Relaxed point defects in AgCuZnSiTe4 (I-4)

Each is one defect in a periodic cell, named by the atoms that it adds and removes. Nearby atoms may have rearranged, and its site needn't be the most stable one. Unless it was free, the lattice is the bulk crystal's, which may come from another functional.

B in place of one Si atom (Ag16BCu16Si15Te64Zn16, charge -1), relaxed in r2SCAN+rVV10:
128
Lattice="12.076 12.076 0 -12.076 12.076 0 0 12.076 12.1759" pbc="T T T"
Cu -3.022 3.031 0.003
Ag 0 6.034 0.004
Cu 9.054 9.066 -0.001
Ag -6.029 12.07 0.009
Cu -9.059 15.096 0.005
Ag 6.024 18.109 0.006
Ag 0.004 24.146 0.004
Te -4.393 7.573 1.538
Te 1.645 7.578 1.545
Te -7.683 10.549 1.543
Te -1.625 10.56 1.529
Te 4.396 10.552 1.544
Te -4.359 13.632 1.508
Te 1.633 13.603 1.515
Te 7.68 13.618 1.541
Te -7.673 16.588 1.542
Te -1.629 16.602 1.512
Te 4.361 16.572 1.514
Te -4.392 19.65 1.538
Te 1.625 19.641 1.523
Te -1.641 22.627 1.548
Te -1.639 4.513 1.555
Te -10.432 13.613 1.551
Zn -6.035 9.062 3.041
Zn 6.044 9.063 3.044
Si -3.023 12.074 3.028
Si 3.006 12.085 3.037
Zn -6.022 15.085 3.035
Zn 0.002 15.104 3.016
Zn 6.029 15.117 3.036
Si -3.006 18.107 3.036
Si 3.017 18.118 3.029
Zn -0.012 9.052 3.055
Si -9.065 18.103 3.053
Si 9.053 18.116 3.059
Zn 0.023 21.151 3.054
Si -3.011 24.164 3.054
Si 3.021 24.151 3.061
Zn 0.005 27.176 3.069
Te -1.491 13.463 4.525
Te 4.549 13.46 4.536
Te -4.554 16.747 4.547
Te 1.484 16.743 4.538
Te -7.528 19.497 4.542
Te -1.485 19.504 4.541
Te 4.548 19.498 4.539
Te -1.475 7.387 4.571
Te -4.557 10.71 4.55
Te 1.482 10.705 4.552
Te -7.541 13.479 4.555
Te -10.583 16.736 4.578
Te 7.53 16.729 4.565
Te -4.55 22.784 4.554
Te 1.469 22.819 4.586
Te -1.5 25.546 4.567
Cu -0.009 12.086 6.079
Cu 6.035 12.085 6.09
Ag -3.018 15.088 6.081
Ag 3.02 15.092 6.081
Cu -6.044 18.116 6.09
Cu 0.002 18.121 6.082
Cu 6.042 18.123 6.087
Ag -9.062 21.124 6.092
Ag -3.01 21.131 6.095
Ag 3.023 21.14 6.08
Ag 9.054 21.117 6.076
Cu 6.022 24.159 6.089
Cu 0.01 24.228 6.159
Ag 2.965 27.111 6.157
Ag -2.973 27.212 6.156
Cu -0.029 30.124 6.158
Te -1.381 10.598 7.619
Te -4.658 13.569 7.63
Te 1.377 13.57 7.626
Te -7.418 16.625 7.621
Te -1.374 16.635 7.623
Te 4.661 16.636 7.624
Te -10.708 19.606 7.629
Te -4.664 19.611 7.63
Te 1.385 19.608 7.63
Te 7.435 19.592 7.644
Te -7.411 22.666 7.627
Te -1.369 22.672 7.63
Te 4.634 22.699 7.645
Te -4.66 25.65 7.63
Te 1.242 25.782 7.768
Te -1.258 28.574 7.757
Si -0.002 9.059 9.129
Zn -3.016 12.081 9.129
Zn 3.028 12.082 9.13
Si -6.041 15.102 9.13
Si 0 15.097 9.132
Si 6.042 15.096 9.129
Zn -3.015 18.124 9.13
Zn 3.028 18.122 9.132
Si -6.038 21.134 9.148
Si 0.004 21.14 9.135
Si 6.034 21.14 9.117
Zn 2.936 24.244 9.114
B 0 27.187 9.13
Zn -2.937 30.125 9.11
Zn -2.935 24.245 9.163
Zn 2.944 30.114 9.155
Te -1.395 25.935 10.505
Te 1.401 28.429 10.503
Te -1.534 13.727 10.642
Te -4.507 16.487 10.631
Te 1.533 16.478 10.634
Te -7.593 19.742 10.624
Te -1.535 19.764 10.639
Te 4.508 19.769 10.639
Te -10.542 22.522 10.628
Te -4.488 22.541 10.616
Te 1.525 22.52 10.635
Te 7.565 22.517 10.628
Te -7.57 25.799 10.639
Te 4.507 25.812 10.641
Te -4.507 28.549 10.629
Te -1.53 31.846 10.638
Ag -0.055 24.194 12.105
Cu -2.954 27.16 12.106
Cu 2.946 27.19 12.108
Ag 0.045 30.141 12.094
Cu -3.026 21.146 12.175
Cu 3.012 21.14 12.175
Ag 6.036 24.152 12.173
Ag -6.034 30.181 12.167
Cu 3.015 33.204 12.172

One Te vacancy (Ag6Cu6Si6Te23Zn6, charge +2), relaxed in r2SCAN+rVV10:
47
Lattice="3.019 -9.057 -6.088 3.019 9.057 -6.088 9.057 -3.019 6.088" pbc="T T T"
Zn 6.017 -3.075 -9.178
Te 7.621 -1.52 -7.72
Te 4.522 -4.603 -7.613
Te 4.559 1.403 -7.647
Cu 5.853 -0.353 -6.478
Cu 6.005 6.033 -6.085
Cu 5.919 -5.954 -6.004
Ag 9.069 -3.017 -5.981
Ag 3.141 -2.832 -5.999
Te 4.632 -7.569 -4.555
Te 13.482 -4.596 -4.564
Te 10.838 -1.559 -4.573
Te 4.61 4.492 -4.643
Te 7.415 -4.556 -4.5
Te 4.794 -1.303 -4.456
Si 6.052 -9.075 -3.096
Zn 3.024 -6.031 -3.099
Zn 9.058 -6.07 -2.984
Si 12.132 -3.104 -3.021
Si 6.068 -2.991 -3.034
Zn 2.957 0.054 -3.037
Si 5.817 3.277 -2.843
Zn 9.517 -0.424 -2.676
Te 10.576 -10.447 -1.551
Te 4.454 -4.356 -1.584
Te 1.542 -1.645 -1.554
Te 10.495 1.706 -1.557
Te 7.606 -7.802 -1.53
Te 10.531 -4.388 -1.506
Te 7.536 -1.599 -1.462
Te 4.422 1.733 -1.501
Te 7.581 4.442 -1.549
Ag 6.283 -5.842 -0.371
Ag 11.948 -0.061 -0.087
Cu 9.169 -9.067 0.028
Cu 8.976 -3.058 0.041
Ag 5.968 0.087 -0.005
Cu 8.985 3.041 0.032
Ag 12.068 6 -0.029
Te 10.498 -7.503 1.494
Te 4.39 -1.541 1.483
Te 10.379 -1.542 1.544
Te 7.605 -4.564 1.572
Te 7.648 1.533 1.554
Si 9.089 -6.046 3.017
Zn 6.047 -2.937 3.004
Si 9.05 0.025 3.046

One Te vacancy (Ag6Cu6Si6Te23Zn6), loosely relaxed in r2SCAN+rVV10:
47
Lattice="3.019 -9.057 -6.088 3.019 9.057 -6.088 9.057 -3.019 6.088" pbc="T T T"
Zn 6.107 -3.089 -9.252
Te 7.602 -1.446 -7.757
Te 4.572 -4.629 -7.685
Te 4.537 1.479 -7.717
Cu 5.795 -0.299 -6.538
Cu 6.071 -6.01 -6.154
Ag 3.129 -2.906 -6.099
Ag 9.035 -2.945 -5.992
Te 4.693 -7.518 -4.613
Te 7.413 -4.53 -4.561
Te 13.479 -4.536 -4.583
Te 10.78 -1.414 -4.629
Te 4.733 4.453 -4.637
Te 4.759 -1.34 -4.533
Ag 8.533 2.318 -4.042
Si 6.283 2.927 -3.205
Si 6.102 -9.004 -3.086
Zn 3.179 -5.937 -3.062
Si 6.05 -3.003 -3.064
Si 12.095 -3.005 -3.091
Zn 8.974 -6.08 -2.983
Zn 3.043 0.101 -3.043
Zn 9.263 -0.137 -2.942
Te 10.511 -10.38 -1.586
Te 10.548 -4.38 -1.579
Te 1.59 -1.608 -1.567
Te 7.573 -1.584 -1.563
Te 4.589 1.735 -1.644
Te 10.555 1.722 -1.558
Te 4.714 -4.445 -1.462
Te 7.507 4.514 -1.533
Te 7.352 -7.529 -1.418
Cu 9.054 -8.884 -0.119
Cu 3.059 -3.089 -0.094
Cu 8.934 -3.114 -0.038
Ag 11.988 -0.063 0.026
Ag 5.991 0.051 -0.042
Cu 8.996 3.096 -0.033
Te 7.507 -4.722 1.441
Te 10.52 -7.516 1.506
Te 10.313 -1.598 1.526
Te 4.394 -1.529 1.487
Te 7.633 1.58 1.521
Si 9.121 -5.984 2.984
Zn 6.032 -3.013 3.009
Si 9.031 0.046 3.005
Ag 9.045 -2.985 6.015

One Te vacancy (Ag6Cu6Si6Te23Zn6, charge -2), loosely relaxed in r2SCAN+rVV10:
47
Lattice="3.019 -9.057 -6.088 3.019 9.057 -6.088 9.057 -3.019 6.088" pbc="T T T"
Zn 6.061 -3.08 -9.14
Zn 6.086 3.027 -8.991
Te 7.669 -1.539 -7.658
Te 4.593 1.301 -7.588
Te 4.569 -4.647 -7.541
Ag 8.131 1.991 -6.689
Cu 6.381 0.085 -6.224
Cu 12.172 -0.043 -5.98
Cu 6.05 5.969 -6.025
Cu 6 -6.03 -5.939
Ag 9.181 -2.994 -5.861
Ag 3.156 -2.856 -5.949
Te 13.506 -4.599 -4.522
Te 7.428 -4.537 -4.451
Te 4.924 -1.291 -4.519
Zn 6.962 1.599 -4.514
Te 4.656 4.472 -4.5
Te 4.692 -7.596 -4.431
Te 10.745 -1.392 -4.366
Si 12.095 -3.019 -3.083
Zn 9.167 5.91 -3.053
Si 6.177 -9.135 -3.014
Zn 9.129 -6.024 -2.983
Zn 3.134 0.07 -3.003
Si 12.105 3.018 -2.99
Si 6.166 -2.93 -2.899
Si 6.085 3.031 -2.883
Te 10.536 1.587 -1.681
Te 7.774 -1.531 -1.629
Te 10.584 -10.477 -1.511
Te 7.652 -7.711 -1.465
Te 10.592 -4.376 -1.487
Te 1.663 -1.638 -1.549
Te 4.633 -4.41 -1.435
Te 4.51 1.688 -1.371
Te 7.621 4.438 -1.406
Ag 12.031 -0.01 -0.051
Ag 0.072 -0.055 0.011
Ag 6.138 -0.08 -0.025
Cu 9.171 2.947 -0.021
Cu 8.926 -3.075 0.068
Te 7.583 -4.756 1.457
Te 4.491 -1.605 1.544
Te 10.565 -7.532 1.593
Te 10.427 -1.578 1.57
Te 7.733 1.506 1.575
Si 9.104 -0.019 3.097

One Te vacancy (Ag6Cu6Si6Te23Zn6, charge -1, atomic moments summing to 0.6 μB), loosely relaxed in r2SCAN+rVV10:
47
Lattice="3.019 -9.057 -6.088 3.019 9.057 -6.088 9.057 -3.019 6.088" pbc="T T T"
Zn 6.086 -3.051 -9.213
Te 4.568 -4.639 -7.659
Te 7.657 -1.467 -7.715
Te 4.597 1.445 -7.678
Cu 5.909 -0.273 -6.454
Cu 6.107 -6.022 -6.16
Ag 3.106 -2.918 -6.08
Ag 9.137 -2.979 -5.961
Ag 2.996 2.915 -6.016
Te 4.702 -7.502 -4.596
Te 7.414 -4.511 -4.552
Te 13.487 -4.546 -4.572
Te 4.684 4.534 -4.616
Te 4.759 -1.356 -4.527
Te 10.8 -1.415 -4.539
Ag 8.335 2.217 -4.512
Si 6.309 2.992 -3.286
Zn 9.024 0.106 -3.216
Si 6.106 -9.001 -3.07
Zn 3.148 -5.923 -3.052
Si 12.12 -3.007 -3.071
Zn 8.974 -6.064 -2.978
Si 6.057 -2.987 -3.023
Zn 3.051 0.109 -3.031
Te 4.632 1.75 -1.677
Te 10.504 -10.383 -1.575
Te 10.55 -4.372 -1.558
Te 1.565 -1.593 -1.584
Te 7.632 -1.584 -1.601
Te 10.598 1.627 -1.506
Te 7.557 4.46 -1.525
Te 7.364 -7.535 -1.397
Te 4.68 -4.434 -1.445
Cu 9.044 -8.92 -0.079
Cu 3.037 -3.044 -0.079
Ag 6.028 0.028 -0.083
Cu 8.898 -3.138 0.004
Cu 9.064 3.04 -0.035
Te 7.45 -4.751 1.448
Te 10.487 -7.504 1.531
Te 10.308 -1.6 1.531
Te 4.408 -1.506 1.493
Te 7.632 1.576 1.531
Si 9.044 -6.014 3.038
Zn 6.031 -3.035 3.019
Si 9.03 0.041 3.015
Ag 9.053 -2.978 6.037

One Te vacancy (Ag6Cu6Si6Te23Zn6, charge +1, atomic moments summing to 0.6 μB), relaxed in r2SCAN+rVV10:
47
Lattice="3.019 -9.057 -6.088 3.019 9.057 -6.088 9.057 -3.019 6.088" pbc="T T T"
Zn 6.048 -3.101 -9.175
Te 7.606 -1.497 -7.696
Te 4.509 -4.608 -7.609
Te 4.529 1.427 -7.641
Cu 5.822 -0.329 -6.474
Cu 5.969 6.036 -6.056
Cu 5.956 -5.971 -6.044
Ag 9.056 -3.03 -5.982
Ag 3.133 -2.834 -6.001
Te 4.641 -7.553 -4.558
Te 10.807 -1.542 -4.564
Te 4.635 4.493 -4.583
Te 7.403 -4.56 -4.503
Te 13.485 -4.6 -4.545
Te 4.782 -1.309 -4.449
Si 6.107 2.938 -3.156
Si 6.046 -9.077 -3.093
Zn 3.032 -6.03 -3.086
Zn 9.071 -6.068 -3.017
Si 12.13 -3.09 -3.032
Si 6.068 -2.992 -3.028
Zn 2.99 0.094 -2.973
Zn 9.008 6.052 -3.008
Zn 9.493 -0.392 -2.663
Te 10.56 -10.445 -1.554
Te 4.438 -4.333 -1.567
Te 1.535 -1.631 -1.552
Te 4.457 1.771 -1.552
Te 7.502 4.425 -1.56
Te 7.598 -7.774 -1.535
Te 10.531 -4.384 -1.516
Te 10.498 1.718 -1.541
Te 7.53 -1.601 -1.444
Ag 6.26 -5.833 -0.343
Cu 9.149 -9.059 0.025
Ag 11.983 0.001 -0.026
Ag 5.923 0.103 -0.025
Cu 8.97 3.09 0.002
Ag 12.057 6.01 -0.018
Cu 8.991 -3.052 0.053
Te 10.491 -7.507 1.502
Te 4.394 -1.546 1.504
Te 7.654 1.534 1.521
Te 7.608 -4.55 1.585
Te 10.39 -1.533 1.557
Si 9.085 -6.039 3.025
Si 9.038 0.029 3.042

One Te vacancy (Ag6Cu6Si6Te23Zn6, charge +2), relaxed in HSE06:
47
Lattice="3.019 -9.057 -6.088 3.019 9.057 -6.088 9.057 -3.019 6.088" pbc="T T T"
Zn 5.995 -3.072 -9.176
Te 7.634 -1.517 -7.732
Te 4.546 1.398 -7.672
Te 4.517 -4.622 -7.609
Cu 5.888 -0.32 -6.458
Cu 5.958 -5.966 -6.01
Ag 9.078 -3.052 -6.01
Ag 3.155 -2.842 -5.993
Te 4.618 4.494 -4.655
Te 13.477 -4.572 -4.56
Te 10.847 -1.601 -4.582
Te 4.651 -7.577 -4.55
Te 7.42 -4.544 -4.483
Te 4.799 -1.317 -4.443
Si 6.041 -9.073 -3.089
Zn 3.024 -6.032 -3.117
Zn 2.916 0.032 -3.058
Zn 9.071 -6.053 -2.966
Si 12.138 -3.103 -3.024
Si 6.077 -2.989 -3.045
Zn 9.495 -0.434 -2.727
Si 5.659 3.448 -2.702
Te 10.584 -10.433 -1.554
Te 4.484 -4.345 -1.614
Te 1.502 -1.666 -1.569
Te 10.51 1.686 -1.598
Te 7.608 4.393 -1.584
Te 7.577 -7.798 -1.547
Te 10.575 -4.378 -1.511
Te 7.534 -1.619 -1.489
Te 4.457 1.689 -1.515
Ag 6.22 -5.896 -0.306
Ag 11.942 -0.068 -0.084
Cu 9.145 -9.057 0.025
Cu 8.995 -3.06 0.037
Cu 3.012 -3.01 -0.015
Ag 6.019 0.073 0.013
Cu 9.019 2.997 0.045
Te 10.482 -7.487 1.495
Te 4.381 -1.505 1.489
Te 7.609 -4.572 1.571
Te 10.358 -1.513 1.56
Te 7.662 1.523 1.594
Si 9.075 -6.054 3.001
Zn 6.056 -2.911 2.985
Si 9.054 0.032 3.07
Ag 9.056 -3.044 6.063

One Te vacancy (Ag6Cu6Si6Te23Zn6), loosely relaxed in HSE06:
47
Lattice="3.019 -9.057 -6.088 3.019 9.057 -6.088 9.057 -3.019 6.088" pbc="T T T"
Zn 6.115 -3.091 -9.22
Te 4.54 -4.64 -7.684
Te 7.615 -1.402 -7.747
Te 4.526 1.475 -7.712
Cu 5.885 -0.205 -6.427
Cu 6.056 -6.009 -6.13
Ag 3.116 -2.898 -6.097
Ag 9.041 -2.944 -6.022
Te 4.687 -7.532 -4.582
Te 13.501 -4.549 -4.57
Te 10.866 -1.494 -4.646
Te 4.714 4.462 -4.617
Te 7.405 -4.492 -4.548
Te 4.747 -1.361 -4.507
Ag 8.497 2.296 -4.142
Si 6.252 2.933 -3.226
Si 6.103 -8.998 -3.082
Si 6.043 -2.992 -3.06
Si 12.144 -3.039 -3.082
Zn 8.962 -6.046 -2.976
Zn 3.171 -5.935 -3.038
Zn 3.025 0.103 -3.01
Zn 9.384 -0.312 -2.895
Te 4.59 1.751 -1.654
Te 10.523 -10.398 -1.623
Te 10.569 -4.349 -1.586
Te 1.531 -1.637 -1.596
Te 7.549 -1.593 -1.561
Te 10.518 1.724 -1.64
Te 7.483 4.491 -1.572
Te 4.728 -4.422 -1.469
Te 7.327 -7.525 -1.429
Cu 9.084 -8.871 -0.153
Cu 3.043 -3.075 -0.085
Cu 8.94 -3.095 -0.004
Ag 11.972 -0.02 0
Ag 5.993 0.079 -0.034
Cu 8.987 3.1 -0.04
Te 7.507 -4.763 1.419
Te 10.518 -7.514 1.511
Te 10.321 -1.557 1.541
Te 4.379 -1.497 1.492
Te 7.638 1.577 1.553
Si 9.102 -6.008 2.951
Zn 6.019 -3.043 2.98
Si 9.025 0.047 3.008
Ag 9.047 -2.982 6.015

One Te vacancy (Ag6Cu6Si6Te23Zn6, charge -1, atomic moments summing to 0.5 μB), relaxed in HSE06:
47
Lattice="3.019 -9.057 -6.088 3.019 9.057 -6.088 9.057 -3.019 6.088" pbc="T T T"
Zn 6.092 -3.052 -9.214
Te 4.545 -4.652 -7.681
Te 7.673 -1.452 -7.726
Te 4.574 1.427 -7.687
Cu 5.923 -0.261 -6.425
Cu 6.096 -6.025 -6.157
Ag 3.104 -2.925 -6.078
Ag 9.136 -2.984 -5.973
Ag 2.993 2.926 -6.023
Te 4.706 -7.521 -4.568
Te 13.481 -4.534 -4.554
Te 4.689 4.524 -4.602
Te 7.409 -4.499 -4.539
Te 4.75 -1.381 -4.507
Te 10.824 -1.442 -4.545
Ag 8.314 2.207 -4.534
Si 6.291 3.003 -3.281
Zn 9.04 0.082 -3.228
Si 6.108 -9.003 -3.066
Si 12.119 -3.011 -3.07
Zn 8.977 -6.052 -2.968
Zn 3.148 -5.928 -3.034
Si 6.066 -2.981 -3.034
Zn 3.052 0.118 -3.021
Te 4.648 1.765 -1.689
Te 10.524 -10.388 -1.588
Te 10.572 -4.357 -1.56
Te 1.54 -1.601 -1.604
Te 7.618 -1.602 -1.609
Te 7.54 4.451 -1.552
Te 4.703 -4.404 -1.468
Te 10.613 1.643 -1.537
Te 7.341 -7.536 -1.413
Cu 9.053 -8.914 -0.088
Cu 3.034 -3.037 -0.077
Ag 6.033 0.034 -0.087
Cu 8.896 -3.138 0.021
Cu 9.059 3.042 -0.038
Te 7.459 -4.782 1.463
Te 10.307 -1.572 1.549
Te 4.406 -1.483 1.506
Te 10.486 -7.497 1.552
Te 7.638 1.565 1.551
Si 9.048 -6.017 3.029
Zn 6.034 -3.044 3.013
Si 9.02 0.04 3.016
Ag 9.056 -2.981 6.043

One Te vacancy (Ag6Cu6Si6Te23Zn6, charge -2), loosely relaxed in HSE06:
47
Lattice="3.019 -9.057 -6.088 3.019 9.057 -6.088 9.057 -3.019 6.088" pbc="T T T"
Zn 6.064 -3.08 -9.152
Zn 6.085 3.042 -8.993
Te 7.694 -1.533 -7.685
Te 4.546 -4.658 -7.569
Te 4.593 1.302 -7.591
Ag 8.156 2.002 -6.678
Cu 6.397 0.071 -6.214
Ag 3.154 -2.858 -5.953
Cu 12.171 -0.055 -5.977
Cu 6.034 5.971 -6.029
Cu 5.985 -6.025 -5.936
Ag 9.179 -2.98 -5.855
Te 13.491 -4.585 -4.512
Te 4.922 -1.316 -4.498
Zn 6.974 1.6 -4.499
Te 4.661 4.453 -4.482
Te 4.703 -7.615 -4.405
Te 7.425 -4.522 -4.441
Te 10.758 -1.411 -4.333
Si 12.116 -3.016 -3.068
Zn 9.175 5.899 -3.055
Si 6.182 -9.145 -3.029
Zn 9.129 -6.019 -2.978
Zn 3.131 0.073 -2.995
Si 12.106 3.022 -3.001
Si 6.155 -2.942 -2.913
Si 6.068 3.04 -2.866
Te 7.749 -1.552 -1.652
Te 10.562 1.597 -1.699
Te 1.631 -1.643 -1.57
Te 10.602 -10.475 -1.527
Te 7.64 -7.742 -1.497
Te 10.61 -4.365 -1.508
Te 4.648 -4.393 -1.443
Te 4.512 1.696 -1.371
Te 7.596 4.445 -1.415
Ag 12.029 -0.005 -0.053
Ag 0.075 -0.056 0.019
Ag 6.141 -0.08 -0.031
Cu 9.164 2.944 -0.027
Cu 8.93 -3.072 0.068
Te 7.594 -4.775 1.464
Te 4.492 -1.599 1.548
Te 10.549 -7.51 1.602
Te 10.426 -1.554 1.589
Te 7.733 1.494 1.592
Si 9.096 -0.018 3.094

One Te vacancy (Ag6Cu6Si6Te23Zn6, charge +1, atomic moments summing to 0.5 μB), loosely relaxed in HSE06:
47
Lattice="3.019 -9.057 -6.088 3.019 9.057 -6.088 9.057 -3.019 6.088" pbc="T T T"
Zn 6.053 -3.107 -9.174
Te 7.624 -1.49 -7.711
Te 4.514 1.416 -7.661
Te 4.498 -4.626 -7.625
Cu 5.854 -0.303 -6.452
Cu 5.991 6.048 -6.071
Cu 5.966 -5.973 -6.046
Ag 9.049 -3.039 -5.991
Ag 3.132 -2.842 -6.004
Te 4.656 -7.569 -4.552
Te 10.823 -1.583 -4.57
Te 4.639 4.494 -4.605
Te 13.482 -4.586 -4.532
Te 7.402 -4.548 -4.483
Te 4.781 -1.328 -4.441
Si 6.037 -9.071 -3.083
Zn 3.036 -6.035 -3.092
Si 6.025 3.032 -3.077
Zn 9.078 -6.067 -3.006
Si 12.132 -3.094 -3.031
Si 6.073 -2.985 -3.038
Zn 2.978 0.086 -2.98
Zn 9.013 6.066 -3.016
Zn 9.493 -0.405 -2.698
Te 10.566 -10.43 -1.56
Te 7.579 -7.782 -1.551
Te 4.468 -4.322 -1.595
Te 1.507 -1.647 -1.566
Te 4.466 1.746 -1.554
Te 10.517 1.705 -1.568
Te 7.515 4.421 -1.566
Te 10.555 -4.374 -1.529
Te 7.525 -1.615 -1.467
Ag 6.233 -5.862 -0.315
Cu 9.139 -9.052 0.028
Ag 11.979 -0.006 -0.027
Ag 5.938 0.093 -0.016
Cu 8.985 3.072 0.007
Ag 12.055 6.018 -0.014
Cu 8.999 -3.05 0.053
Te 10.482 -7.492 1.516
Te 4.381 -1.515 1.524
Te 7.661 1.515 1.546
Te 7.61 -4.562 1.589
Te 10.377 -1.509 1.574
Si 9.076 -6.042 3.016
Si 9.035 0.029 3.051

One Cu vacancy (Ag16Cu15Si16Te64Zn16, charge -1), relaxed in r2SCAN+rVV10:
127
Lattice="12.076 12.076 0 -12.076 12.076 0 0 12.076 12.1759" pbc="T T T"
Ag -0.005 5.998 0.018
Cu -3.028 9.053 0
Cu 9.041 9.067 0.005
Cu -9.06 15.089 0.004
Cu 3.011 15.101 0.001
Cu 9.045 15.096 0.003
Ag -6.04 18.105 0
Ag -0.002 18.131 0.018
Ag 6.034 18.103 0
Cu 3.013 21.133 0.003
Ag -0.005 24.138 0.013
Te -4.394 7.562 1.546
Te 1.64 7.558 1.542
Te -7.656 10.54 1.532
Te -1.642 10.544 1.542
Te 4.387 10.538 1.545
Te -10.422 13.597 1.543
Te -4.391 13.613 1.54
Te 1.637 13.607 1.535
Te 7.635 13.618 1.517
Te -7.682 16.586 1.545
Te -1.644 16.595 1.546
Te -4.399 19.645 1.542
Te -1.664 22.634 1.548
Te -1.635 4.474 1.569
Te 4.387 16.595 1.551
Te 1.624 19.686 1.57
Zn 0.004 9.053 3.043
Si -3.025 12.068 3.046
Si 3.018 12.076 3.045
Si 9.042 12.115 3.041
Zn 0.004 15.104 3.042
Si 3.006 18.129 3.048
Si 9.06 18.097 3.046
Zn -6.038 15.092 3.051
Zn 6.037 15.109 3.051
Si -9.078 18.088 3.061
Si -3.006 18.132 3.06
Zn -6.034 21.138 3.055
Zn 6.037 21.126 3.052
Zn 0.043 21.232 3.111
Si 3.014 24.111 3.053
Zn -0.04 27.083 3.102
Te -1.483 7.407 4.544
Te -7.538 13.463 4.538
Te -1.493 13.458 4.542
Te 4.549 13.456 4.549
Te -7.536 19.484 4.544
Te -4.546 22.772 4.548
Te -4.559 10.703 4.561
Te 1.485 10.703 4.554
Te -10.59 16.695 4.569
Te -4.549 16.746 4.552
Te 7.534 16.733 4.571
Te 1.475 16.751 4.557
Te -1.494 19.538 4.556
Te 4.527 19.508 4.563
Te 1.41 22.952 4.613
Te -1.44 25.368 4.581
Ag 2.926 21.181 6.005
Ag -2.946 27.108 6.007
Cu -0.008 12.078 6.089
Ag -3.028 15.081 6.093
Ag 3.014 15.09 6.085
Cu -6.046 18.112 6.093
Cu -0.012 18.14 6.09
Cu 6.028 18.119 6.085
Ag -9.054 21.124 6.091
Ag 9.059 21.115 6.082
Cu 6.004 24.146 6.09
Cu -6.025 24.155 6.087
Cu -0.004 30.165 6.088
Ag -2.967 21.202 6.17
Ag 2.964 27.07 6.171
Te -1.38 10.588 7.628
Te -4.673 13.556 7.629
Te 1.375 13.566 7.633
Te -7.427 16.609 7.611
Te -1.379 16.633 7.622
Te 4.666 16.623 7.628
Te -10.702 19.598 7.624
Te -4.654 19.619 7.613
Te 1.383 19.613 7.639
Te 7.406 19.612 7.632
Te -7.408 22.671 7.626
Te -1.209 22.73 7.57
Te 4.612 22.663 7.618
Te -4.623 25.643 7.618
Te 1.213 25.58 7.598
Te -1.386 28.693 7.635
Si -0.007 15.096 9.134
Zn -9.044 18.115 9.127
Zn -3.027 18.119 9.129
Zn 3.02 18.122 9.127
Zn 9.064 18.117 9.127
Si -6.026 21.136 9.133
Si -0.044 21.129 9.128
Si 6.014 21.149 9.119
Zn -2.928 24.111 9.072
Zn -9.047 24.154 9.135
Zn 2.931 24.197 9.082
Zn 9.054 24.154 9.137
Si -6.021 27.153 9.119
Si 0.036 27.175 9.137
Si 6.021 27.16 9.133
Si 0.001 33.203 9.133
Te -1.536 13.721 10.644
Te -4.519 16.471 10.625
Te 1.535 16.47 10.63
Te -7.567 19.765 10.636
Te 4.507 19.762 10.641
Te -10.548 22.515 10.633
Te -4.476 22.524 10.606
Te 1.515 22.495 10.629
Te 7.554 22.515 10.629
Te -7.564 25.799 10.641
Te -1.528 25.814 10.638
Te 4.466 25.789 10.617
Te -4.512 28.553 10.629
Te -1.542 31.845 10.643
Te -1.543 19.729 10.657
Te 1.536 28.587 10.65
Cu 3.003 21.127 12.174
Ag -6.017 24.139 12.16
Ag -0.006 24.139 12.161
Ag 6.003 24.14 12.156
Cu -3.022 27.179 12.174

One Cu vacancy (Ag6Cu5Si6Te24Zn6, charge -1), relaxed in HSE06:
47
Lattice="3.019 -9.057 -6.088 3.019 9.057 -6.088 9.057 -3.019 6.088" pbc="T T T"
Zn 6.097 -2.926 -9.069
Si 9.066 -0.03 -9.139
Zn 6.007 2.945 -9.085
Te 4.538 -4.626 -7.631
Te 7.466 -1.169 -7.591
Te 4.608 1.222 -7.587
Ag 8.948 -2.957 -6.183
Ag 3.075 2.964 -6.167
Cu 6.038 -6.021 -6.09
Cu 6.028 6.006 -6.085
Ag 3.02 9.038 -6.088
Ag 3.068 -2.947 -6.002
Ag 8.999 2.908 -6.014
Te 10.655 -1.496 -4.561
Te 4.836 -1.438 -4.582
Te 7.214 1.428 -4.588
Te 4.689 -7.554 -4.543
Te 7.406 -4.517 -4.525
Te 13.419 -4.517 -4.52
Te 4.635 4.541 -4.506
Zn 3.108 -0.048 -3.098
Zn 8.978 0.059 -3.109
Si 6.071 3.038 -3.054
Zn 9.07 -6.021 -3.047
Si 5.996 -3.025 -3.038
Si 12.071 -2.952 -3.048
Te 10.584 -10.412 -1.562
Te 7.564 -7.682 -1.572
Te 10.585 -4.382 -1.563
Te 7.563 -1.673 -1.562
Te 1.543 -1.646 -1.57
Te 10.558 1.634 -1.569
Te 4.527 1.68 -1.564
Te 4.527 -4.441 -1.535
Te 7.552 4.431 -1.533
Cu 9.055 -9.053 0.003
Cu 9.062 -3.035 0.006
Ag 6.039 -0.003 -0.043
Cu 9.058 3.022 -0.008
Te 7.678 -4.563 1.54
Te 4.405 -1.527 1.535
Te 7.693 1.498 1.546
Te 10.448 -7.556 1.566
Te 10.45 -1.517 1.559
Si 9.068 -6.044 3.044
Zn 6.061 -3.017 3.039
Si 9.093 0.016 3.041
